Relaxed surfaces of GdLaO2 (I41/amd)

Miller indices refer to the conventional cell with roughly a = 5.0 Å, c = 10.2 Å. A slab's termination, or an adsorbate's site, needn't be the most stable one. Unless it was free, the lattice is the bulk crystal's, which may come from another functional.

A (100) slab (20 Gd, 20 La and 40 O atoms), relaxed in r2SCAN:
80
Lattice="10.0229 0 0 0.0126 10.042 0 0 0 25.6893" pbc="T T F"
O 2.466 0.02 7.69
La 4.92 0.01 7.735
O 0.051 2.512 7.697
La 7.629 2.517 7.723
O 2.473 5.041 7.69
La 4.926 5.031 7.735
O 0.058 7.533 7.697
La 7.635 7.538 7.723
Gd 0.107 0.012 7.991
Gd 2.396 2.519 8
O 4.957 2.522 8.023
Gd 0.113 5.033 7.991
Gd 2.402 7.54 8
O 4.963 7.543 8.023
O 7.568 0.004 8.079
O 7.575 5.025 8.079
O 5.095 -0.001 10.168
O 7.432 2.521 10.165
O 5.101 5.02 10.168
O 7.438 7.542 10.165
La 2.483 0.015 10.326
La 0.016 2.514 10.327
La 2.49 5.036 10.326
La 0.023 7.535 10.327
Gd 7.489 0.007 10.405
O 9.876 0.004 10.396
O 2.647 2.527 10.386
Gd 5.037 2.511 10.393
Gd 7.496 5.028 10.405
O 9.882 5.025 10.396
O 2.653 7.548 10.386
Gd 5.043 7.532 10.393
Gd 0.005 0.005 12.849
O 2.412 0.012 12.841
La 5.026 0.009 12.839
O 0.084 2.512 12.848
Gd 2.492 2.52 12.84
O 4.869 2.522 12.838
La 7.494 2.515 12.85
Gd 0.011 5.026 12.849
O 2.419 5.033 12.841
La 5.032 5.03 12.839
O 0.09 7.533 12.848
Gd 2.498 7.541 12.84
O 4.875 7.543 12.838
La 7.5 7.536 12.85
O 7.651 0.003 12.851
O 7.657 5.024 12.851
Gd 7.482 0.013 15.296
O 2.643 2.521 15.294
Gd 5.03 2.518 15.285
Gd 7.489 5.034 15.296
O 9.879 5.019 15.303
O 2.65 7.542 15.294
Gd 5.036 7.539 15.285
O 9.885 10.04 15.303
La 2.48 0.011 15.362
La 0.013 2.509 15.363
La 2.486 5.032 15.362
La 0.019 7.53 15.363
O 5.087 0.003 15.525
O 7.424 2.525 15.522
O 5.093 5.024 15.525
O 7.43 7.546 15.522
O 4.951 2.52 17.61
O 4.957 7.541 17.61
Gd 0.1 0.005 17.69
O 7.562 0.003 17.666
Gd 2.39 2.512 17.698
Gd 0.107 5.026 17.69
O 7.568 5.024 17.666
Gd 2.396 7.533 17.698
O 2.445 0.012 17.993
La 4.89 0.007 17.967
O 0.03 2.504 17.999
La 7.599 2.515 17.954
O 2.451 5.033 17.993
La 4.897 5.028 17.967
O 0.036 7.525 17.999
La 7.606 7.536 17.954

A (001) slab (12 Gd, 12 La and 24 O atoms), relaxed in r2SCAN:
48
Lattice="7.0958 0 0 0 7.1057 0 0 0 28.3361" pbc="T T F"
La 0.012 0.008 7.828
La 3.56 3.561 7.828
O 1.784 1.78 7.908
O 5.332 5.333 7.908
Gd 3.56 0.008 7.976
O 5.335 1.787 8.043
Gd 0.012 3.561 7.976
O 1.787 5.34 8.043
O 3.57 0.013 10.244
O 0.022 3.566 10.244
O 0.009 0.012 10.323
O 3.557 3.565 10.323
La 1.79 1.786 10.448
La 5.338 5.339 10.448
Gd 5.341 1.787 10.457
Gd 1.793 5.34 10.457
Gd 0.021 0.002 12.817
Gd 3.569 3.555 12.817
La 3.569 0.002 12.852
O 5.348 1.771 12.944
La 0.021 3.555 12.852
O 1.8 5.324 12.944
O 1.793 1.778 13.115
O 5.341 5.33 13.115
O 3.569 3.552 15.221
O 0.021 7.105 15.221
O 3.562 0.005 15.392
O 0.014 3.558 15.392
Gd 1.793 1.774 15.519
La 5.341 1.775 15.484
La 1.793 5.327 15.484
Gd 5.34 5.327 15.519
Gd 0.021 3.542 17.879
La 3.571 3.543 17.888
La 0.024 7.096 17.888
Gd 3.569 7.095 17.879
O 1.805 1.764 18.013
O 5.353 5.317 18.013
O 5.34 1.764 18.092
O 1.792 5.317 18.092
O 0.027 3.542 20.293
O 3.575 7.095 20.293
Gd 5.35 1.768 20.36
O 3.577 3.549 20.428
Gd 1.802 5.321 20.36
O 0.029 7.102 20.428
La 1.802 1.768 20.508
La 5.35 5.321 20.508

A (101) slab (12 Gd, 12 La and 24 O atoms), relaxed in r2SCAN:
48
Lattice="6.1453 0 0 -2.0384 9.1638 0 0 0 27.9776" pbc="T T F"
La 3.19 4.081 7.729
La -0.902 8.663 7.729
O 2.171 1.8 8.142
O 4.225 6.382 8.142
O 5.016 3.26 8.917
O 0.924 7.842 8.917
Gd 4.09 0.931 9.055
Gd -0.001 5.513 9.055
O 2.12 4.579 9.806
O -1.972 9.161 9.806
Gd 0.93 2.354 10.027
Gd 2.983 6.936 10.027
O 2.903 1.46 11.154
La 4.097 3.677 11.214
O -1.189 6.042 11.154
La 0.005 8.259 11.214
La 5.108 0.482 12.253
La 1.016 5.064 12.253
O 0.079 2.732 12.418
O 2.132 7.314 12.418
Gd 2.051 1.847 13.431
Gd 4.104 6.429 13.431
O 3.103 4.127 13.494
O -0.989 8.709 13.494
O 4.046 0.962 14.484
Gd 5.099 3.242 14.546
O -0.045 5.544 14.484
Gd 1.007 7.824 14.546
O 0.925 2.357 15.56
O 2.979 6.939 15.56
La 6.133 0.026 15.724
La 2.041 4.607 15.724
La 3.052 1.412 16.764
O 4.247 3.629 16.824
La -1.04 5.994 16.764
O 0.155 8.211 16.824
Gd 0.075 2.735 17.95
Gd 2.128 7.317 17.95
O 5.03 0.51 18.171
O 0.938 5.092 18.171
Gd 3.059 4.158 18.923
Gd -1.033 8.74 18.923
O 2.134 1.829 19.061
O 4.187 6.411 19.061
O 4.978 3.289 19.836
O 0.886 7.871 19.836
La 3.96 1.008 20.249
La -0.132 5.59 20.249

A (211) slab (20 Gd, 20 La and 40 O atoms), relaxed in r2SCAN:
80
Lattice="9.3945 0 0 0.0211 12.2861 0 0 0 26.0817" pbc="T T F"
Gd 5.211 3.717 7.982
Gd 5.222 9.86 7.982
O 0.669 0.77 8.279
La 1.92 5.024 8.281
O 0.679 6.913 8.279
La 1.931 11.167 8.281
O 6.405 1.914 8.56
O 6.416 8.057 8.56
La 7.901 0.146 8.654
La 7.911 6.289 8.654
O 3.27 2.924 9.002
O 3.281 9.067 9.002
Gd 4.581 0.952 9.656
O 0.184 4.126 9.686
Gd 4.591 7.096 9.656
O 0.195 10.269 9.686
Gd 1.356 2.01 10.075
O 6.165 5.262 10.059
Gd 1.367 8.153 10.075
O 6.176 11.405 10.059
La 7.405 3.122 10.508
O 2.504 6.086 10.459
La 7.416 9.266 10.508
O 2.515 12.229 10.459
O 8.647 0.915 10.983
O 8.657 7.058 10.983
La 4.053 4.118 11.137
La 4.063 10.261 11.137
O 5.514 2.024 11.708
Gd 0.67 5.201 11.731
O 5.525 8.167 11.708
Gd 0.68 11.344 11.731
Gd 6.701 0.032 12.231
O 1.932 3.222 12.156
Gd 6.712 6.175 12.231
O 1.942 9.365 12.156
O 7.983 4.19 12.669
O 7.994 10.333 12.669
La 3.351 1.057 12.764
La 3.362 7.2 12.764
La 0.004 2.048 13.317
La 0.014 8.191 13.317
O 4.777 5.058 13.413
O 4.787 11.201 13.413
Gd 6.048 3.073 13.85
O 1.434 6.026 13.926
Gd 6.059 9.216 13.85
O 1.445 12.169 13.926
O 7.235 1.081 14.374
Gd 2.696 4.047 14.351
O 7.246 7.224 14.374
Gd 2.707 10.19 14.351
La 8.707 5.13 14.945
La 8.718 11.273 14.945
O 4.103 2.19 15.099
O 4.113 8.333 15.099
O 0.862 3.162 15.623
La 5.355 6.126 15.574
O 0.872 9.305 15.623
La 5.365 12.269 15.574
Gd 1.999 1.095 16.007
O 6.595 3.987 16.023
Gd 2.009 7.238 16.007
O 6.606 10.13 16.023
Gd 8.169 2.153 16.426
O 3.182 5.122 16.396
Gd 8.179 8.296 16.426
O 3.192 11.265 16.396
O 0.085 0.181 17.08
O 0.096 6.324 17.08
La 4.849 2.959 17.428
La 4.859 9.102 17.428
O 6.344 1.191 17.522
O 6.355 7.334 17.522
O 2.686 2.335 17.802
La 1.446 4.224 17.801
O 2.697 8.478 17.802
La 1.456 10.367 17.801
Gd 7.549 5.531 18.1
Gd 7.56 11.674 18.1
